Relaxed crystal structures

K2GeP2 (Ibam), relaxed in HSEsol:
{"group": "Ibam", "cell": {"a": 6.827, "b": 12.898, "c": 6.281}, "sites": [["K", "8j", 0.1625, 0.3549, 0], ["Ge", "4a", 0, 0, 0.25], ["P", "8j", 0.1703, 0.0993, 0]]}

CsNaP3 (Fmmm), relaxed in HSEsol:
{"group": "Fmmm", "cell": {"a": 9.268, "b": 11.257, "c": 9.903}, "sites": [["Cs", "8g", 0.3001, 0, 0], ["Na", "8f", 0.25, 0.25, 0.25], ["P", "8h", 0, 0.1941, 0], ["P", "16m", 0, 0.0948, 0.1849]]}
